Relaxed structures: In0.0625Ga0.9375As/Al0.25Ga0.75As0.75Sb0.25 on GaAs(001)

Each layer is strained to the substrate's lattice, and an alloy is one quasirandom cell.

A superlattice of the two layers (Al4As41Ga42In2Sb7), relaxed in r2SCAN:
96
Lattice="7.9917 0 0 0 7.9917 0 0 0 34.7553" pbc="T T T"
Ga 3.997 0 0.644
Ga 4.023 3.996 0.673
In 0.013 0 0.833
Ga 7.963 3.996 0.851
As 2.146 0 2.24
As 5.859 0 2.234
As 2.039 3.996 2.15
As 5.949 3.996 2.201
Ga 2.044 2.018 3.604
Ga 5.953 2.004 3.62
Ga 2.044 5.975 3.604
Ga 5.953 5.988 3.62
As 0.006 1.996 4.983
As 0.006 5.997 4.983
As 3.994 2.009 5.06
As 3.994 5.983 5.06
Ga 0.004 0 6.415
Ga 3.994 0 6.449
Ga 0.002 3.996 6.41
Ga 3.998 3.996 6.447
As 1.992 0.001 7.849
As 6.002 0.001 7.848
As 2.005 3.996 7.828
As 5.991 3.997 7.828
Ga 2.013 2.01 9.246
Ga 5.982 2.012 9.249
Ga 2.013 5.983 9.246
Ga 5.983 5.982 9.249
As 0.004 2.082 10.61
As 0.004 5.911 10.611
As 3.995 1.993 10.691
As 3.995 6 10.691
Ga 3.998 0.001 12.129
In 7.991 0.001 12.125
Ga 0.012 3.996 12.094
Ga 3.987 3.996 12.105
As 1.993 3.997 13.539
As 6.002 3.997 13.493
As 2.086 0.001 13.632
As 5.906 0.001 13.636
Ga 2.007 2.018 14.994
Ga 5.987 2.048 14.962
Ga 5.987 5.946 14.962
Ga 2.007 5.977 14.993
As 4.012 2.042 16.382
As 7.977 2.018 16.393
As 4.011 5.951 16.381
As 7.977 5.976 16.392
Ga 4.073 0 17.71
Ga 7.9 0.001 17.784
Ga 3.987 3.997 17.832
Ga 0.007 3.997 17.854
As 5.949 0.001 19.247
As 5.968 3.999 19.228
Sb 2.03 0.001 19.264
As 2.025 3.998 19.283
Ga 5.916 2.023 20.649
Ga 5.916 5.973 20.653
Ga 2.096 2.085 20.779
Ga 2.095 5.911 20.782
As 4.046 2.033 22.221
Sb 7.959 2.042 22.228
As 4.046 5.964 22.227
Sb 7.959 5.952 22.234
Al 4.094 0.007 23.604
Ga 4.029 3.994 23.71
Ga 7.882 0.005 23.773
Al 7.986 3.992 23.918
As 2.049 3.996 25.224
As 5.957 3.999 25.227
Sb 2.024 7.983 25.196
As 5.942 7.99 25.215
Ga 5.975 2.01 26.633
Al 5.978 5.983 26.637
Ga 2.003 2.069 26.721
Al 2.002 5.899 26.743
As 4.02 2.019 28.082
As 7.954 2.029 28.099
As 4.025 5.97 28.082
As 7.951 5.956 28.104
Ga 4.056 0 29.437
Ga 7.897 0 29.486
Ga 4.018 3.994 29.505
Ga 7.958 3.991 29.591
As 2.048 3.994 30.938
Sb 2.014 0.002 30.988
As 5.943 0 30.959
As 5.934 3.994 30.98
Ga 5.887 2.001 32.388
Ga 5.887 5.99 32.387
Ga 2.113 2.111 32.469
Ga 2.113 5.881 32.466
Sb 7.975 2.093 33.895
Sb 7.975 5.899 33.894
As 4.021 2.014 33.971
As 4.02 5.977 33.969
